Relaxed structures from a DFT study of the aqueous equilibrium [MoOF(OH)3]⁻ + HF ⇌ [MoOF2(OH)2]⁻ + H2O

They can include metastable forms and fragments. Learned potentials proposed many of the starting structures.

A dissolved species (2 F, 2 H, 1 Mo and 3 O atoms, charge -1, doublet), relaxed in B3LYP-D4 in a continuum of water:
8
pbc="F F F"
Mo 0.151 0.373 0.021
F 1.311 0.712 -1.519
F -1.052 -0.699 1.141
O 0.239 1.834 0.868
O -1.273 0.29 -1.31
O 1.506 -0.943 0.51
H -2.112 -0.044 -0.951
H 1.229 -1.522 1.239

A dissolved species (2 F, 4 H, 1 Mo and 4 O atoms, charge -1, doublet), relaxed in B3LYP-D4 in a continuum of water:
11
pbc="F F F"
Mo -0.771 0.041 -0.522
F 0.116 -0.093 -2.286
F -0.782 -1.937 -0.461
O -2.365 0.379 -0.979
O 0.079 1.802 -0.374
O 1.625 -0.65 -0.015
O -0.827 0.011 1.441
H 0.056 2.18 0.52
H 2.198 0.134 -0.015
H 1.694 -1 0.887
H -1.022 -0.868 1.804

A dissolved species (2 F, 2 H, 1 Mo and 3 O atoms, charge -1, doublet), relaxed in B3LYP-D4 in a continuum of water:
8
pbc="F F F"
Mo 0.302 0.364 -0.158
F 1.407 0.217 -1.773
F -0.96 1.251 -1.373
O 1.077 -1.372 0.275
O -1.305 -0.32 0.717
O 0.998 1.523 0.855
H 0.578 -1.863 0.949
H -2.097 0.202 0.508

A dissolved species (2 F, 4 H, 1 Mo and 4 O atoms, charge -1, doublet), relaxed in B3LYP-D4 in a continuum of water:
11
pbc="F F F"
Mo -0.715 0.108 -0.488
F 0.215 -0.782 -1.996
F -1.121 -1.695 0.224
O -2.17 0.528 -1.243
O 0.479 1.629 -0.8
O 1.425 -0.754 0.535
O -0.918 0.782 1.345
H 0.483 2.282 -0.082
H 2.205 -0.508 0.013
H 1.428 -1.725 0.541
H -1.31 0.135 1.953

A dissolved species with 12 outer waters (2 F, 26 H, 1 Mo and 15 O atoms, charge -1, doublet), relaxed in B3LYP-D4 in a continuum of water:
44
pbc="F F F"
Mo -0.277 1.213 1.455
F 0.874 2.329 0.259
F -1.313 -0.295 2.194
O -0.568 2.364 2.655
O -1.494 1.165 -0.048
O 1.294 0.104 1.663
H -2.385 0.749 0.106
H 1.183 -0.831 1.977
O 3.16 -0.241 -0.286
H 2.528 -0.052 0.456
H 2.766 0.244 -1.051
O -0.169 -2.722 -1.266
H 0.78 -2.783 -1.017
H -0.286 -1.82 -1.642
O 5.633 0.837 0.279
H 4.754 0.438 0.068
H 6.269 0.307 -0.224
O -0.466 4.458 -0.795
H 0.084 5.249 -0.697
H 0.076 3.725 -0.433
O 1.253 -2.617 2.206
H 1.748 -2.813 1.378
H 0.331 -2.859 1.985
O -1.436 -2.791 1.139
H -0.99 -2.743 0.252
H -1.427 -1.87 1.477
O -0.548 -0.143 -2.225
H -0.938 0.36 -1.462
H -1.175 -0.037 -2.957
O 2.453 -2.847 -0.315
H 3.148 -3.44 -0.634
H 2.813 -1.924 -0.391
O -2.776 4.488 0.759
H -3.426 5.007 0.264
H -1.964 4.508 0.201
O -4.051 -2.604 0.336
H -4.119 -2.996 -0.548
H -3.116 -2.772 0.618
O -3.986 0.142 0.287
H -4.047 -0.846 0.252
H -4.562 0.457 -0.425
O 1.818 1.301 -2.143
H 1.537 1.84 -1.378
H 1.016 0.763 -2.331

A dissolved species with 12 outer waters (2 F, 26 H, 1 Mo and 15 O atoms, charge -1, doublet), relaxed in B3LYP-D4 in a continuum of water:
44
pbc="F F F"
Mo -0.3 1.189 1.828
F 0.98 1.905 0.509
F -1.595 -0.035 2.681
O -0.353 2.487 2.916
O -1.558 1.241 0.36
O 1.043 -0.159 2.165
H -2.439 0.81 0.506
H 0.858 -0.89 2.81
O -0.947 0.114 -2.036
H -0.28 -0.602 -1.892
H -1.085 0.537 -1.151
O -4.014 0.013 0.402
H -4.063 -0.712 1.043
H -3.887 -0.426 -0.476
O 0.931 -1.876 -1.734
H 0.577 -2.757 -1.54
H 1.557 -1.661 -0.982
O 2.645 -1.168 0.19
H 3.009 -0.344 -0.215
H 2.08 -0.828 0.927
O 0.772 -2.247 3.928
H 1.078 -3.053 3.486
H -0.197 -2.382 4.068
O -1.966 -2.211 4.218
H -2.447 -2.883 3.711
H -1.955 -1.416 3.642
O 3.309 1.314 -0.839
H 2.487 1.629 -0.413
H 3.109 1.292 -1.809
O 2.777 1.193 -3.535
H 2.707 0.231 -3.736
H 1.851 1.527 -3.609
O -3.463 -0.981 -2.104
H -2.53 -0.65 -2.155
H -3.391 -1.946 -2.149
O 2.52 -1.55 -3.949
H 2.009 -1.757 -4.746
H 1.912 -1.748 -3.195
O 0.15 2.065 -3.586
H -0.283 1.35 -3.051
H -0.265 2.014 -4.46
O -0.203 4.767 4.614
H -0.864 4.634 5.31
H -0.278 3.971 4.051

A dissolved species with 12 outer waters (2 F, 28 H, 1 Mo and 16 O atoms, charge -1, doublet), relaxed in B3LYP-D4 in a continuum of water:
47
pbc="F F F"
Mo -0.686 0.64 0.041
F 0.137 0.701 -1.763
F -1.575 -1.067 -0.518
O -2.01 1.658 -0.159
O 0.72 1.922 0.597
O 1.187 -0.935 0.201
O -0.812 0.066 1.913
H 0.875 1.969 1.554
H 1.912 -0.798 -0.467
H 1.601 -0.757 1.078
H -1.168 -0.845 2.076
O 3.004 2.213 -0.839
H 3.689 2.54 -0.237
H 2.187 2.132 -0.282
O 0.476 -3.525 0.725
H 0.825 -2.623 0.513
H 1.225 -4.018 1.093
O -3.513 -0.75 -2.534
H -2.863 -0.848 -1.813
H -2.974 -0.81 -3.355
O -1.549 -2.547 2.358
H -1.401 -2.794 3.283
H -0.827 -2.994 1.855
O -0.096 4.474 0.027
H 0.247 3.559 0.179
H 0.668 5.052 0.168
O -1.899 -0.909 -4.826
H -1.036 -1.135 -4.391
H -2.117 -1.683 -5.366
O -1.323 2.08 3.654
H -0.534 2.144 4.213
H -1.14 1.321 3.043
O 3.201 -0.417 -1.523
H 4.042 -0.789 -1.216
H 3.249 0.549 -1.306
O 1.744 -0.271 2.831
H 1.788 -1.034 3.427
H 0.78 -0.106 2.696
O -1.838 4.457 2.257
H -1.231 4.488 1.485
H -1.621 3.617 2.718
O 0.408 -1.445 -3.449
H 0.107 -2.198 -2.89
H 0.381 -0.675 -2.843
O -0.786 -3.35 -1.784
H -0.238 -3.688 -1.048
H -1.214 -2.57 -1.373

A dissolved species with 12 outer waters (2 F, 28 H, 1 Mo and 16 O atoms, charge -1, doublet), relaxed in B3LYP-D4 in a continuum of water:
47
pbc="F F F"
Mo -1.14 -0.248 -1.284
F 0.255 -0.292 -2.71
F -1.174 -2.259 -1.353
O -2.544 -0.048 -2.211
O -0.525 1.577 -0.993
O 0.807 -0.981 -0.079
O -1.855 -0.327 0.56
H -0.893 2.09 -0.237
H 1.397 -0.26 0.262
H 0.509 -1.474 0.722
H -2.514 0.37 0.783
O 4.466 -1.012 -2.047
H 3.794 -1.705 -1.822
H 5.063 -1.437 -2.682
O 2.705 0.782 -3.233
H 1.838 0.345 -3.095
H 3.364 0.159 -2.847
O 0.284 -0.833 4.299
H 0.163 -0.039 3.72
H -0.384 -0.745 4.995
O -0.429 -4.354 0.206
H -0.68 -3.69 -0.47
H -0.398 -3.803 1.013
O -0.52 -2.231 2.024
H -1.189 -1.611 1.652
H -0.263 -1.85 2.895
O -1.464 3.177 1.147
H -0.928 2.607 1.741
H -2.354 2.76 1.17
O 2.425 -2.724 -1.458
H 1.814 -2.129 -0.959
H 2.609 -3.458 -0.852
O -3.774 1.662 1.003
H -4.195 1.72 0.108
H -4.497 1.567 1.64
O -0.058 1.095 2.384
H 0.823 1.144 1.948
H -0.596 0.551 1.769
O 2.299 1.054 0.915
H 2.326 1.683 0.141
H 3.214 0.915 1.199
O -4.67 1.692 -1.569
H -4.521 2.551 -1.993
H -3.964 1.111 -1.922
O 1.98 2.581 -1.263
H 2.359 2.027 -1.987
H 1.034 2.285 -1.23
